Relaxed structures: R-3m CdCl2(0001) on I4/m Ga2Te5(121)

11 cells of CdCl2(0001) on 2 of Ga2Te5(121), with [10-10] along [1-11]; the film is strained by +1.1% and −2.3% in the plane and +0.9% along its normal. The learned potential PET-MAD placed the film on the substrate, for up to three pairs of terminations. DFT then relaxed up to 6 Å on each side of the interface, with the rest of the substrate held and the rest of the film rigid, and the same atoms of each slab alone.

The interface (44 Cd, 88 Cl, 28 Ga and 70 Te atoms), relaxed in r2SCAN+rVV10:
230
Lattice="6.6256 0 0 2.5931 20.9431 0 0 0 57.6" pbc="T T F"
Te 4.111 6.015 6.991
Te 5.408 16.486 6.991
Te 2.813 0.033 7.42
Te 4.109 10.504 7.42
Te 1.374 3.421 7.556
Te 2.671 13.892 7.556
Te 5.681 1.814 7.744
Ga 6.493 5.465 7.7
Te 6.978 12.285 7.744
Ga 7.79 15.937 7.7
Te 7.562 7.822 8.081
Te 8.859 18.293 8.081
Ga 4.904 8.168 8.236
Ga 6.2 18.639 8.236
Ga 2.094 0.232 9.891
Ga 3.391 10.703 9.891
Te 6.043 0.561 10.211
Te 7.34 11.033 10.211
Te 5.899 4.985 10.649
Te 7.195 15.457 10.649
Te 1.78 6.803 10.808
Te 3.076 17.275 10.808
Te 4.268 8.408 10.851
Te 5.564 18.879 10.851
Te 2.836 2.398 11.236
Te 4.133 12.87 11.236
Ga 6.865 2.735 11.557
Ga 8.162 13.207 11.557
Ga 5.089 5.203 13.145
Ga 6.386 15.674 13.145
Te 2.478 5.513 13.447
Te 3.774 15.985 13.447
Te 2.351 9.957 13.811
Te 3.648 20.429 13.811
Te 3.553 1.201 13.94
Te 4.849 11.672 13.94
Te 6.051 2.916 14.069
Te 7.347 13.387 14.069
Te 5.924 7.36 14.432
Te 7.221 17.831 14.432
Ga 3.313 7.671 14.734
Ga 4.609 18.142 14.734
Ga 1.536 10.138 16.323
Ga 2.833 20.61 16.323
Te 5.551 10.449 16.625
Te 6.847 20.92 16.625
Te 4.128 4.421 16.988
Te 5.424 14.893 16.988
Te 6.626 6.136 17.117
Te 7.922 16.608 17.117
Te 2.498 7.851 17.246
Te 3.795 18.323 17.246
Te 1.075 1.824 17.61
Te 2.371 12.296 17.61
Ga 5.089 2.135 17.912
Ga 6.386 12.606 17.912
Ga 3.313 4.602 19.5
Ga 4.609 15.074 19.5
Te 0.701 4.913 19.802
Te 1.998 15.384 19.802
Te 7.2 9.357 20.166
Te 8.497 19.828 20.166
Te 1.776 0.6 20.294
Te 3.073 11.072 20.294
Te 4.274 2.316 20.423
Te 5.571 12.787 20.423
Te 4.148 6.76 20.787
Te 5.444 17.231 20.787
Ga 1.536 7.07 21.089
Ga 2.833 17.542 21.089
Ga 6.314 9.548 22.649
Ga 7.616 20.011 22.655
Te 3.737 9.886 22.998
Te 5.04 20.366 22.999
Te 3.603 14.329 23.347
Te 2.323 3.873 23.351
Te 4.802 5.491 23.438
Te 6.084 15.951 23.44
Te 7.296 7.302 23.56
Te 8.589 17.759 23.564
Te 5.88 1.212 24.042
Te 7.164 11.696 24.026
Ga 3.21 1.592 24.342
Ga 4.494 12.052 24.345
Ga 2.923 14.57 25.942
Ga 1.674 4.134 25.955
Te 5.648 4.448 26.189
Te 6.902 14.898 26.182
Te 6.242 0.015 26.522
Ga 6.691 6.814 26.528
Te 7.549 10.493 26.503
Te 5.232 8.882 26.637
Ga 7.958 17.256 26.556
Te 6.511 19.336 26.627
Te 2.494 1.811 26.81
Te 3.773 12.271 26.815
Te 2.508 6.358 27.04
Te 3.76 16.749 27.087
Cl 4.729 6.773 30.139
Cl 1.326 8.729 30.069
Cl 4.583 10.613 30.12
Cl 7.827 12.539 30.072
Cl 4.46 14.435 30.12
Cl 7.668 16.383 30.139
Cl 4.806 2.988 30.214
Cl 1.402 4.829 30.218
Cl 4.313 18.319 30.244
Cl 1.559 1.083 30.262
Cl 7.551 20.17 30.253
Cd 2.485 6.818 31.512
Cd 2.366 10.639 31.541
Cd 5.618 12.539 31.549
Cd 2.234 14.441 31.531
Cd 5.743 8.723 31.553
Cd 5.475 16.348 31.592
Cd 5.989 1.124 31.699
Cd 2.613 3.009 31.683
Cd 5.848 4.902 31.674
Cd 8.721 18.261 31.659
Cd 5.346 20.163 31.738
Cl 6.931 6.872 33.018
Cl 3.52 8.731 32.981
Cl 6.792 10.648 32.989
Cl 3.401 12.547 32.994
Cl 6.668 14.439 33.005
Cl 3.267 16.323 33.031
Cl 3.781 1.142 33.149
Cl 0.399 3.03 33.14
Cl 3.637 4.971 33.072
Cl 6.521 18.222 33.104
Cl 3.117 20.158 33.149
Cl 5.991 1.057 36.018
Cl 2.612 2.961 36.018
Cl 5.86 4.865 36.018
Cl 2.482 6.769 36.018
Cl 5.729 8.673 36.018
Cl 2.351 10.577 36.018
Cl 5.598 12.481 36.018
Cl 2.22 14.385 36.018
Cl 5.467 16.289 36.018
Cl 8.715 18.193 36.018
Cl 5.337 20.097 36.018
Cd 3.783 1.066 37.471
Cd 0.405 2.97 37.471
Cd 3.652 4.874 37.471
Cd 6.9 6.778 37.471
Cd 3.522 8.682 37.471
Cd 6.769 10.585 37.471
Cd 3.391 12.49 37.471
Cd 6.638 14.393 37.471
Cd 3.26 16.297 37.471
Cd 6.507 18.201 37.471
Cd 3.129 20.105 37.471
Cl 1.577 1.075 38.924
Cl 4.824 2.978 38.924
Cl 1.446 4.882 38.924
Cl 4.693 6.786 38.924
Cl 1.315 8.69 38.924
Cl 4.562 10.594 38.924
Cl 7.809 12.498 38.924
Cl 4.431 14.402 38.924
Cl 7.679 16.306 38.924
Cl 4.301 18.21 38.924
Cl 7.548 20.114 38.924
Cl 3.782 1.057 41.862
Cl 0.404 2.961 41.862
Cl 3.651 4.865 41.862
Cl 6.899 6.769 41.862
Cl 3.521 8.673 41.862
Cl 6.768 10.577 41.862
Cl 3.39 12.481 41.862
Cl 6.637 14.385 41.862
Cl 3.259 16.289 41.862
Cl 6.506 18.193 41.862
Cl 3.128 20.097 41.862
Cd 1.575 1.066 43.315
Cd 4.822 2.97 43.315
Cd 1.444 4.874 43.315
Cd 4.691 6.778 43.315
Cd 1.313 8.682 43.315
Cd 4.56 10.585 43.315
Cd 7.808 12.49 43.315
Cd 4.429 14.393 43.315
Cd 7.677 16.297 43.315
Cd 4.299 18.201 43.315
Cd 7.546 20.105 43.315
Cl 5.994 1.075 44.768
Cl 2.615 2.978 44.768
Cl 5.863 4.882 44.768
Cl 2.485 6.786 44.768
Cl 5.732 8.69 44.768
Cl 2.354 10.594 44.768
Cl 5.601 12.498 44.768
Cl 2.223 14.402 44.768
Cl 5.47 16.306 44.768
Cl 8.718 18.21 44.768
Cl 5.339 20.114 44.768
Cl 1.567 1.013 47.708
Cl 4.814 2.917 47.708
Cl 1.436 4.821 47.708
Cl 4.684 6.725 47.708
Cl 1.305 8.629 47.708
Cl 4.553 10.533 47.708
Cl 7.8 12.436 47.708
Cl 4.422 14.34 47.708
Cl 7.669 16.244 47.708
Cl 4.291 18.148 47.708
Cl 7.538 20.052 47.708
Cd 5.986 1.023 49.156
Cd 2.608 2.927 49.156
Cd 5.855 4.831 49.156
Cd 2.477 6.735 49.156
Cd 5.724 8.638 49.156
Cd 2.346 10.542 49.156
Cd 5.593 12.446 49.156
Cd 2.215 14.35 49.156
Cd 5.462 16.254 49.156
Cd 8.71 18.158 49.156
Cd 5.332 20.062 49.156
Cl 3.779 1.031 50.612
Cl 0.4 2.935 50.612
Cl 3.648 4.838 50.612
Cl 6.895 6.742 50.612
Cl 3.517 8.646 50.612
Cl 6.764 10.55 50.612
Cl 3.386 12.454 50.612
Cl 6.633 14.358 50.612
Cl 3.255 16.262 50.612
Cl 6.502 18.166 50.612
Cl 3.124 20.07 50.612

The strained slab of R-3m CdCl2(0001) alone (44 Cd and 88 Cl atoms), relaxed in r2SCAN+rVV10:
132
Lattice="6.6256 0 0 2.5931 20.9431 0 0 0 33.6" pbc="T T F"
Cl 1.579 1.11 6.57
Cl 4.827 3.015 6.57
Cl 1.449 4.919 6.572
Cl 4.694 6.823 6.569
Cl 1.316 8.726 6.569
Cl 4.564 10.63 6.569
Cl 7.81 12.534 6.569
Cl 4.434 14.437 6.57
Cl 7.68 16.34 6.571
Cl 4.303 18.245 6.571
Cl 7.549 20.149 6.57
Cd 5.999 1.119 8.024
Cd 2.622 3.023 8.024
Cd 5.867 4.929 8.023
Cd 2.49 6.833 8.026
Cd 5.737 8.735 8.025
Cd 2.358 10.639 8.024
Cd 5.606 12.542 8.026
Cd 2.228 14.445 8.023
Cd 5.475 16.35 8.024
Cd 8.722 18.254 8.025
Cd 5.345 20.158 8.025
Cl 3.793 1.128 9.472
Cl 0.415 3.035 9.469
Cl 3.662 4.938 9.471
Cl 6.91 6.841 9.473
Cl 3.532 8.747 9.474
Cl 6.779 10.649 9.474
Cl 3.401 12.553 9.472
Cl 6.648 14.456 9.472
Cl 3.269 16.359 9.471
Cl 6.516 18.264 9.473
Cl 3.139 20.169 9.472
Cl 5.995 1.067 12.437
Cl 2.617 2.971 12.437
Cl 5.864 4.875 12.437
Cl 2.486 6.779 12.437
Cl 5.733 8.683 12.437
Cl 2.355 10.587 12.437
Cl 5.602 12.491 12.437
Cl 2.224 14.395 12.437
Cl 5.471 16.298 12.437
Cl 8.719 18.202 12.437
Cl 5.341 20.106 12.437
Cd 3.787 1.075 13.89
Cd 0.409 2.979 13.89
Cd 3.656 4.883 13.89
Cd 6.904 6.787 13.89
Cd 3.526 8.691 13.89
Cd 6.773 10.595 13.89
Cd 3.395 12.499 13.89
Cd 6.642 14.403 13.89
Cd 3.264 16.307 13.89
Cd 6.511 18.211 13.89
Cd 3.133 20.115 13.89
Cl 1.581 1.084 15.343
Cl 4.828 2.988 15.343
Cl 1.45 4.892 15.343
Cl 4.697 6.796 15.343
Cl 1.319 8.7 15.343
Cl 4.566 10.604 15.343
Cl 7.814 12.508 15.343
Cl 4.435 14.412 15.343
Cl 7.683 16.316 15.343
Cl 4.305 18.22 15.343
Cl 7.552 20.123 15.343
Cl 3.786 1.067 18.281
Cl 0.408 2.971 18.281
Cl 3.656 4.875 18.281
Cl 6.903 6.779 18.281
Cl 3.525 8.683 18.281
Cl 6.772 10.587 18.281
Cl 3.394 12.491 18.281
Cl 6.641 14.395 18.281
Cl 3.263 16.298 18.281
Cl 6.51 18.202 18.281
Cl 3.132 20.106 18.281
Cd 1.579 1.075 19.734
Cd 4.826 2.979 19.734
Cd 1.448 4.883 19.734
Cd 4.695 6.787 19.734
Cd 1.317 8.691 19.734
Cd 4.564 10.595 19.734
Cd 7.812 12.499 19.734
Cd 4.434 14.403 19.734
Cd 7.681 16.307 19.734
Cd 4.303 18.211 19.734
Cd 7.55 20.115 19.734
Cl 5.998 1.084 21.187
Cl 2.619 2.988 21.187
Cl 5.867 4.892 21.187
Cl 2.489 6.796 21.187
Cl 5.736 8.7 21.187
Cl 2.358 10.604 21.187
Cl 5.605 12.508 21.187
Cl 2.227 14.412 21.187
Cl 5.474 16.316 21.187
Cl 8.722 18.22 21.187
Cl 5.343 20.123 21.187
Cl 1.571 1.022 24.128
Cl 4.819 2.926 24.128
Cl 1.44 4.83 24.128
Cl 4.688 6.734 24.128
Cl 1.309 8.638 24.128
Cl 4.557 10.542 24.128
Cl 7.804 12.446 24.128
Cl 4.426 14.35 24.128
Cl 7.673 16.254 24.128
Cl 4.295 18.158 24.128
Cl 7.543 20.062 24.128
Cd 5.99 1.032 25.575
Cd 2.612 2.936 25.575
Cd 5.859 4.84 25.575
Cd 2.481 6.744 25.575
Cd 5.728 8.648 25.575
Cd 2.35 10.552 25.575
Cd 5.597 12.456 25.575
Cd 2.219 14.36 25.575
Cd 5.466 16.264 25.575
Cd 8.714 18.168 25.575
Cd 5.336 20.072 25.575
Cl 3.783 1.04 27.031
Cl 0.404 2.944 27.031
Cl 3.652 4.848 27.031
Cl 6.899 6.752 27.031
Cl 3.521 8.656 27.031
Cl 6.768 10.56 27.031
Cl 3.39 12.464 27.031
Cl 6.637 14.368 27.031
Cl 3.259 16.272 27.031
Cl 6.506 18.175 27.031
Cl 3.128 20.079 27.031
